Relaxed surfaces of InBiO4 (P2/c)

Miller indices refer to the conventional cell with roughly a = 4.9 Å, b = 5.9 Å, c = 5.4 Å, beta = 90.5°. A slab's termination, or an adsorbate's site, needn't be the most stable one. Unless it was free, the lattice is the bulk crystal's, which may come from another functional.

A (110) slab (6 Bi, 6 In and 24 O atoms), relaxed in r2SCAN with the first 14 atoms held:
36
Lattice="5.3949 0 0 0.1436 7.6799 0 0 0 25.7705" pbc="T T F"
O 2.29 0.278 10.974
O 0.482 4.119 11.013
Bi 4.118 3.055 11.589
In 4.19 6.904 11.597
O 4.988 1.21 11.757
O 3.179 5.011 11.764
O 2.36 2.669 12.736
O 0.551 6.47 12.742
In 1.349 0.776 12.902
Bi 1.421 4.625 12.91
O 5.057 3.561 13.486
O 3.248 7.402 13.526
O 0.338 0.936 14.797
O 2.29 4.775 14.757
O 0.283 0.288 7.333
Bi 4.357 6.3 7.634
O 5.343 4.071 7.696
O 3.114 0.637 7.911
In 4.528 2.161 8.048
O 2.386 5.864 8.69
Bi 1.446 0.13 9.099
In 1.481 4.035 9.187
O 0.739 2.036 9.349
O 5.163 6.669 9.616
O 3.355 3.07 9.654
In 3.994 3.654 15.347
O 2.951 1.812 15.442
Bi 4.089 7.595 15.424
O 4.832 5.682 15.639
O 0.26 3.365 16.533
In 1.269 5.287 16.544
O 2.341 7.125 16.629
Bi 1.208 1.49 16.725
O 4.92 0.38 17.278
O 2.791 3.936 17.397
O 2.428 2.832 18.113

A (102) slab (20 Bi, 20 In and 80 O atoms), relaxed in r2SCAN:
120
Lattice="11.4048 0 0 0 11.7532 0 0 0 26.1542" pbc="T T F"
Bi 9.451 4.369 7.296
Bi 3.748 7.384 7.296
O 6.333 0.134 7.855
O 7.641 0.441 7.865
O 2.076 2.832 7.94
O 7.779 8.921 7.94
O 1.939 11.312 7.865
O 0.631 11.619 7.855
O 7.725 3.417 8.067
O 2.448 5.747 8.08
O 8.151 6.006 8.08
O 2.023 8.336 8.067
O 10.061 2.35 8.236
O 4.358 9.403 8.236
O 4.776 3.713 8.32
O 10.479 8.04 8.32
In 6.372 4.937 8.597
In 0.67 6.816 8.597
O 10.854 5.044 8.667
O 5.152 6.709 8.667
In 0.554 1.835 8.804
In 6.256 9.918 8.804
Bi 3.037 4.029 9.252
Bi 8.739 7.724 9.252
Bi 8.356 1.839 9.445
Bi 2.654 9.915 9.445
O 0.826 0.555 10.493
O 6.53 2.384 10.5
O 0.86 3.365 10.454
O 6.562 8.389 10.454
O 0.827 9.369 10.5
O 6.529 11.198 10.493
O 6.497 5.369 10.639
O 0.795 6.384 10.639
O 3.334 2.291 10.712
O 9.036 9.462 10.712
In 5.006 0.988 10.829
O 8.94 3.521 10.768
In 10.679 4.81 10.778
In 4.977 6.944 10.778
O 3.238 8.232 10.768
In 10.708 10.765 10.829
O 9.386 0.679 10.91
O 3.573 5.212 10.893
O 9.276 6.541 10.893
O 3.684 11.074 10.91
Bi 1.561 1.949 11.884
Bi 7.192 3.939 11.892
Bi 1.49 7.814 11.892
Bi 7.264 9.805 11.884
O 5.155 0.615 12.885
O 11.075 2.322 12.924
O 5.345 3.54 12.922
O 10.76 5.216 12.864
O 5.057 6.538 12.864
O 11.048 8.213 12.922
O 5.373 9.432 12.924
O 10.858 11.138 12.885
In 3.658 4.872 13.043
In 9.36 6.882 13.043
In 9.417 1.005 13.111
In 3.715 10.748 13.111
O 7.73 2.336 13.232
O 2 3.555 13.23
O 7.702 8.198 13.23
O 2.028 9.417 13.232
O 2.316 0.661 13.29
O 7.92 5.262 13.269
O 2.218 6.492 13.269
O 8.018 11.092 13.29
Bi 5.883 1.938 14.262
Bi 0.109 3.928 14.271
Bi 5.812 7.825 14.271
Bi 0.181 9.816 14.262
O 3.689 5.197 15.244
O 9.391 6.556 15.244
O 9.502 0.665 15.261
In 8.069 4.888 15.325
In 2.367 6.865 15.325
O 3.8 11.089 15.261
In 2.396 1.067 15.376
O 4.135 2.356 15.386
O 9.742 3.585 15.442
O 4.039 8.168 15.442
O 9.838 9.397 15.386
In 8.099 10.686 15.376
O 6.578 0.508 15.515
O 0.876 11.245 15.515
O 0.811 2.512 15.7
O 6.546 3.492 15.654
O 0.844 5.322 15.661
O 6.547 6.432 15.661
O 0.843 8.261 15.654
O 6.513 9.241 15.7
Bi 4.719 4.038 16.709
Bi 10.421 7.715 16.709
Bi 10.039 1.848 16.902
Bi 4.336 9.906 16.902
In 1.117 4.042 17.35
In 6.819 7.711 17.35
O 2.221 0.832 17.487
O 7.924 10.921 17.487
In 6.703 0.939 17.557
In 1.001 10.814 17.557
O 8.299 2.163 17.835
O 2.597 9.59 17.835
O 3.015 3.526 17.918
O 8.717 8.227 17.918
O 10.627 0.129 18.074
O 5.35 2.46 18.088
O 11.052 9.294 18.088
O 4.925 11.624 18.074
O 10.999 3.045 18.215
O 5.297 8.708 18.215
O 5.434 5.436 18.29
O 6.742 5.743 18.299
O 1.04 6.011 18.299
O 11.137 6.318 18.29
Bi 3.625 1.507 18.858
Bi 9.327 10.246 18.858

A (110) slab (6 Bi, 6 In and 24 O atoms), relaxed in r2SCAN:
36
Lattice="5.3949 0 0 0.1436 7.6799 0 0 0 24.5786" pbc="T T F"
O 2.451 0.311 7.248
O 0.372 4.028 7.277
O 5.049 1.147 7.928
O 3.141 4.908 7.896
Bi 4.151 2.973 8.017
In 4.109 6.875 7.964
O 0.534 6.419 8.873
O 2.342 2.622 9.018
In 1.403 0.676 9.052
Bi 1.385 4.568 9.096
O 5.041 3.515 9.823
O 3.247 7.34 9.873
O 2.274 4.742 10.95
O 0.358 0.872 11.007
In 4.029 3.737 11.703
Bi 4.126 7.555 11.695
O 3.048 1.837 11.787
O 4.984 5.702 11.792
O 0.411 3.291 12.787
O 2.347 7.157 12.791
Bi 1.269 1.438 12.884
In 1.366 5.257 12.876
O 4.893 0.442 13.572
O 3.121 4.252 13.629
O 2.148 1.653 14.705
O 0.354 5.479 14.755
In 3.848 0.638 15.527
Bi 4.01 4.426 15.483
O 3.052 6.371 15.56
O 4.861 2.574 15.706
In 1.286 2.118 16.614
Bi 1.244 6.02 16.562
O 0.203 0.167 16.65
O 2.254 4.086 16.683
O 2.8 1.003 17.331
O 5.023 4.965 17.302

A (111) slab (8 Bi, 8 In and 32 O atoms), relaxed in r2SCAN:
48
Lattice="7.4244 0 0 3.3998 6.8879 0 0 0 27.2177" pbc="T T F"
O 5.448 4.371 7.364
O 6.535 3.608 7.721
O 4.091 0.068 8.553
O 9.693 5.504 8.575
O 0.911 0.173 8.708
Bi 6.054 0.933 8.689
In 7.867 4.754 9.035
Bi 4.224 4.951 9.13
In 2.522 1.281 9.347
O 3.971 2.858 9.682
O 6.127 4.985 10.025
O 8.466 2.874 10.099
O 5.936 1.006 10.762
O 2.888 0.76 11.338
O 3.99 5.468 11.276
In 4.44 2.291 11.765
O 8.177 5.177 11.76
Bi 6.046 5.702 11.968
Bi 8.178 3.018 12.216
O 6.091 3.554 12.34
In 9.834 6.487 12.282
O 2.768 3.205 12.838
O 7.893 1.112 12.964
O 4.94 0.847 13.274
O 5.884 6.04 13.943
O 2.931 5.776 14.254
O 8.056 3.682 14.379
In 0.99 0.401 14.936
O 4.733 3.334 14.877
Bi 2.647 3.87 15.002
Bi 4.778 1.185 15.25
O 2.647 1.711 15.458
In 6.384 4.597 15.452
O 6.834 1.42 15.942
O 7.936 6.128 15.88
O 4.888 5.882 16.455
O 2.358 4.013 17.118
O 4.697 1.902 17.193
O 6.854 4.03 17.535
In 8.302 5.607 17.871
Bi 6.6 1.937 18.087
In 2.957 2.134 18.183
Bi 4.771 5.955 18.529
O 9.913 6.715 18.51
O 1.131 1.383 18.643
O 6.733 6.82 18.664
O 4.289 3.28 19.497
O 5.376 2.517 19.854

A (11-1) slab (8 Bi, 8 In and 32 O atoms), relaxed in r2SCAN with the first 18 atoms held:
48
Lattice="7.2126 0 0 -3.2847 6.9434 0 0 0 26.8012" pbc="T T F"
O -2.196 6.129 11.277
Bi 4.588 2.111 11.361
In 2.946 5.593 11.368
O 0.875 5.743 11.89
O 3.133 3.566 12.069
O -1.169 3.379 12.367
O 1.169 1.595 13.014
O 4.08 1.408 13.311
O 3.053 6.174 13.49
Bi 2.624 2.863 14.019
In 0.982 6.324 14.013
O -1.089 5.788 14.104
O 1.089 4.159 14.407
Bi 0.66 0.141 14.491
In -0.982 3.624 14.498
O 4.16 3.773 15.02
O 6.418 1.596 15.199
O 2.116 1.409 15.497
O -0.506 3.212 6.913
O 2.992 2.505 7.55
In 4.995 2.855 7.814
Bi 3.491 6.546 7.765
O 5.033 0.73 7.857
Bi 1.169 3.888 8.035
In 2.987 0.576 8.417
O 0.887 0.872 8.717
O -0.361 5.49 8.857
O 2.837 5.314 9.262
O 5.085 3.464 9.846
O 0.716 3.35 10.08
O 3.032 1.215 10.407
O 6.097 0.81 10.919
In 0.942 1.367 10.892
Bi -0.66 4.827 10.863
O 1.159 6.606 16.142
O 4.103 6.386 16.438
O -0.824 4.205 16.598
In 4.353 4.371 17.139
Bi 5.948 0.947 17.219
O 2.305 3.878 17.436
In 2.223 1.78 17.548
Bi 0.733 5.205 17.638
O 4.323 2.223 17.657
O 0.263 1.88 18.197
O -0.991 6.638 18.372
O 2.118 6.494 18.65
O -2.231 5.003 19.221
O -1.758 6.22 19.441
